Relaxed point defects in N5Ti4Cr2In2 (P-3m1)

Each is one defect in a periodic cell, named by the atoms that it adds and removes. Nearby atoms may have rearranged, and its site needn't be the most stable one. Unless it was free, the lattice is the bulk crystal's, which may come from another functional.

One In vacancy (Cr24In23N60Ti48, net moment 0.4 μB), relaxed in r2SCAN:
155
Lattice="0 0.0146 -19.5197 0 10.3847 19.5117 9.05 15.5844 19.5078" pbc="T T T"
Ti 0 0.017 -15.893
Ti 1.51 2.62 -15.898
N 0 1.759 -14.627
In 1.447 2.533 -11.24
In 3.015 5.239 -11.226
In 0 5.166 -8.326
Cr 1.509 4.287 -5.956
Cr 0 6.888 -5.966
Cr 3.016 6.884 -5.959
Cr 4.523 9.486 -5.964
Cr 0 1.677 -5.92
N 0 3.467 -4.915
N 1.507 6.062 -4.924
N 3.021 8.658 -4.92
Ti 1.508 2.603 -3.631
Ti 0 5.201 -3.636
Ti 1.508 7.798 -3.636
N 0 1.731 -2.451
N 1.509 4.331 -2.457
N 0 6.929 -2.458
N 3.018 6.928 -2.46
N 1.51 9.528 -2.458
N 4.526 9.528 -2.462
N 6.032 12.128 -2.464
Ti 0 3.462 -1.223
Ti 1.509 6.062 -1.224
Ti 0 8.661 -1.224
Ti 3.017 8.663 -1.226
Ti 4.525 11.263 -1.226
N 0 0 -0.002
N 1.509 2.6 -0.005
N 0 5.2 -0.007
N 3.017 5.2 -0.007
N 1.509 7.799 -0.008
N 4.524 7.8 -0.009
N 3.017 10.4 -0.01
N 6.033 10.4 -0.011
N 7.541 12.999 -0.012
Ti 0 1.739 1.212
Ti 1.509 4.338 1.21
Ti 0 6.937 1.209
Ti 3.017 6.936 1.207
Ti 1.51 9.537 1.205
Ti 4.526 9.537 1.205
Ti 3.019 12.137 1.203
Ti 6.033 12.136 1.203
Ti 7.54 14.737 1.201
N 0 3.472 2.443
N 1.509 6.071 2.444
N 0 8.672 2.441
N 3.015 8.672 2.443
N 1.508 11.271 2.438
N 4.525 11.272 2.44
N 6.035 13.871 2.439
Ti 0 5.199 3.624
Ti 3.018 5.202 3.621
Ti 1.504 7.799 3.625
Ti 4.521 7.803 3.624
Ti 3.014 10.405 3.622
Ti 6.031 10.402 3.617
Ti 4.529 13.003 3.62
Ti 6.036 15.604 3.618
N 1.51 4.334 4.906
N 0 6.925 4.9
N 3.017 6.939 4.907
N 1.511 9.54 4.898
N 4.52 9.54 4.903
N 3.019 12.14 4.899
N 6.033 12.139 4.903
N 4.53 14.739 4.899
N 7.539 14.739 4.894
Cr 0 3.504 5.94
Cr 1.512 6.107 5.936
Cr 0 8.718 5.92
Cr 3.008 8.719 5.941
Cr 1.496 11.316 5.914
Cr 4.527 11.312 5.937
Cr 3.024 13.917 5.932
Cr 6.042 13.919 5.937
Cr 7.554 16.516 5.91
In 0 5.219 8.296
In 4.521 7.828 8.296
In 1.44 7.923 8.277
In 2.892 10.431 8.268
In 6.035 10.424 8.29
In 4.529 13.028 8.292
In 7.61 13.122 8.273
In 6.158 15.63 8.264
In 7.603 18.117 8.268
In 1.501 7.771 11.182
In 0 10.361 11.237
In 2.995 10.356 11.176
In 1.495 12.935 11.182
In 4.524 12.954 11.189
In 3.018 15.553 11.182
In 6.055 15.556 11.172
In 7.555 18.134 11.178
In 4.526 18.153 11.185
Cr 1.501 9.472 13.586
Cr 3.013 12.07 13.556
Cr 6.034 12.069 13.557
Cr 4.527 14.671 13.552
Cr 7.549 14.671 13.582
Cr 6.037 17.27 13.552
Cr 7.541 19.871 13.552
N 0 8.642 14.608
N 1.513 11.247 14.607
N 4.525 11.246 14.59
N 3.017 13.846 14.59
N 6.029 13.843 14.596
N 4.525 16.446 14.586
N 7.537 16.447 14.603
N 6.032 19.046 14.586
N 7.543 21.647 14.584
Ti 0 10.385 15.893
Ti 3.018 10.384 15.879
Ti 4.525 12.983 15.875
Ti 3.018 15.584 15.875
Ti 6.032 15.584 15.875
Ti 4.525 18.183 15.871
Ti 7.542 18.187 15.876
Ti 6.032 20.784 15.871
N 3.016 12.114 17.057
N 4.524 14.713 17.054
N 7.54 14.713 17.058
N 6.034 17.314 17.053
N 7.541 19.915 17.051
Ti 1.509 11.248 18.293
Ti 3.018 13.85 18.291
Ti 6.033 13.848 18.29
Ti 4.525 16.448 18.29
Ti 7.541 16.448 18.289
Ti 6.032 19.049 18.287
Ti 7.541 21.646 18.283
N 4.526 12.985 19.507
N 6.033 15.585 19.506
N 7.541 18.185 19.503
Ti 4.524 14.722 20.721
Ti 6.031 17.322 20.719
Ti 7.541 19.922 20.717
N 3.019 13.857 21.957
N 4.525 16.457 21.956
N 7.542 16.456 21.954
N 6.031 19.057 21.953
N 7.541 21.656 21.952
Ti 7.54 18.189 23.129
Ti 7.546 23.384 23.133
N 6.031 17.325 24.415
N 7.54 19.918 24.414
Cr 6.026 19.102 25.448
Cr 7.538 21.692 25.444
Cr 4.523 16.497 25.453
In 6.032 20.739 30.697
In 7.549 23.355 30.69
Ti 7.542 23.368 35.391
